Relaxed surfaces of IrGa23Sn6O48 (Cm)

Miller indices refer to the conventional cell with roughly a = 12.1 Å, b = 9.3 Å, c = 19.2 Å, beta = 123.7°. A slab's termination, or an adsorbate's site, needn't be the most stable one. Unless it was free, the lattice is the bulk crystal's, which may come from another functional.

A (10-1) slab (46 Ga, 2 Ir, 96 O and 12 Sn atoms), relaxed in r2SCAN with the first 72 atoms held:
156
Lattice="9.3031 0 0 0 16.0746 0 0 0 26.7365" pbc="T T F"
O 3.103 5.57 11.033
O 6.2 5.57 11.033
O 0 5.564 11.05
O 1.536 13.616 11.087
O 4.652 13.609 11.053
O 7.767 13.616 11.087
Ga 1.554 4.436 11.276
Ga 4.652 4.439 11.272
Ga 7.75 4.436 11.276
Ga 0 12.452 11.316
Ga 3.084 12.491 11.321
Ga 6.219 12.491 11.321
O 0 3.031 11.366
O 3.101 3.031 11.363
O 6.202 3.031 11.363
O 1.543 11.07 11.394
O 4.652 11.101 11.409
O 7.76 11.07 11.394
O 1.563 8.004 11.587
O 4.652 8.027 11.573
O 7.74 8.004 11.587
O 0 16.066 11.624
O 3.102 16.061 11.621
O 6.201 16.061 11.621
Ga 1.564 9.587 12.544
Ga 4.652 9.597 12.538
Ga 7.739 9.587 12.544
Ga 0 1.588 12.556
Ga 3.102 1.585 12.553
Ga 6.201 1.585 12.553
O 1.553 4.647 13.215
O 4.652 4.644 13.211
O 7.75 4.647 13.215
O 3.104 12.708 13.248
O 6.2 12.708 13.248
O 0 12.662 13.263
O 1.552 1.683 13.525
O 4.652 1.682 13.526
O 7.751 1.683 13.525
O 0 9.604 13.472
O 3.112 9.728 13.512
O 6.191 9.728 13.512
Ga 3.104 4.75 14.187
Ga 6.199 4.75 14.187
Ga 0 4.752 14.183
Ga 1.554 12.801 14.216
Ga 4.652 12.801 14.221
Ga 7.75 12.801 14.216
O 3.111 6.342 15.122
O 6.193 6.342 15.122
O 0 6.351 15.112
O 1.554 14.388 15.157
O 4.652 14.391 15.158
O 7.749 14.388 15.157
O 0 3.3 15.37
O 3.103 3.3 15.374
O 6.2 3.3 15.374
O 4.652 11.343 15.394
O 1.616 11.352 15.413
O 7.687 11.352 15.413
Ga 1.551 1.899 15.463
Ga 4.652 1.898 15.465
Ga 7.752 1.899 15.463
Ga 3.13 9.942 15.462
Ga 6.173 9.942 15.462
Ir 0 10.03 15.473
O 1.608 8.795 15.649
O 7.695 8.795 15.649
O 0 0.762 15.696
O 3.101 0.762 15.699
O 6.202 0.762 15.699
O 4.652 8.794 15.697
O 0 5.076 7.171
O 3.101 5.1 7.178
O 6.202 5.1 7.178
O 1.554 13.136 7.215
O 4.652 13.095 7.248
O 7.749 13.136 7.215
Ga 1.547 5.286 7.991
Ga 4.652 5.295 7.994
Ga 7.756 5.286 7.991
Ga 0 13.338 8.025
Ga 3.097 13.323 8.048
Ga 6.206 13.323 8.048
O 1.541 6.872 9.07
O 4.652 6.902 9.06
O 7.762 6.872 9.07
O 0 14.928 9.101
O 3.097 14.925 9.104
O 6.206 14.925 9.104
O 1.55 3.808 9.318
O 4.652 3.81 9.315
O 7.753 3.808 9.318
O 0 11.857 9.347
O 3.039 11.867 9.409
O 6.264 11.867 9.409
O 1.551 1.334 9.499
O 4.652 1.336 9.496
O 7.752 1.334 9.499
Ga 0 2.52 9.505
Ga 3.1 2.521 9.503
Ga 6.203 2.521 9.503
O 0 9.365 9.509
O 3.013 9.362 9.451
O 6.29 9.362 9.451
Ga 1.511 10.562 9.525
Ir 4.652 10.582 9.469
Ga 7.792 10.562 9.525
Sn 0 7.441 10.28
Sn 3.097 7.453 10.259
Sn 6.207 7.453 10.259
Sn 1.548 15.491 10.305
Sn 4.652 15.491 10.3
Sn 7.755 15.491 10.305
Sn 1.551 6.92 16.43
Sn 7.752 6.92 16.43
Sn 4.652 6.908 16.454
Sn 0 14.959 16.472
Sn 3.103 14.962 16.477
Sn 6.201 14.962 16.477
Ga 0 3.816 17.23
Ga 3.1 3.811 17.235
Ga 6.203 3.811 17.235
O 1.55 4.997 17.235
O 7.753 4.997 17.235
O 4.652 4.991 17.254
Ga 4.652 11.841 17.274
Ga 1.57 11.859 17.287
Ga 7.733 11.859 17.287
O 0 13.029 17.263
O 3.111 13.04 17.282
O 6.192 13.04 17.282
O 1.55 2.523 17.423
O 4.652 2.52 17.423
O 7.753 2.523 17.423
O 0 10.559 17.475
O 3.114 10.558 17.467
O 6.189 10.558 17.467
O 0 7.481 17.627
O 3.096 7.471 17.645
O 6.207 7.471 17.645
O 1.549 15.522 17.674
O 4.652 15.527 17.676
O 7.754 15.522 17.674
Ga 1.55 1.045 18.747
Ga 4.652 1.047 18.749
Ga 7.753 1.045 18.747
Ga 3.104 9.046 18.749
Ga 6.199 9.046 18.749
Ga 0 9.03 18.754
O 0 1.231 19.566
O 3.1 1.235 19.566
O 6.203 1.235 19.566
O 1.551 9.221 19.568
O 4.652 9.189 19.583
O 7.752 9.221 19.568
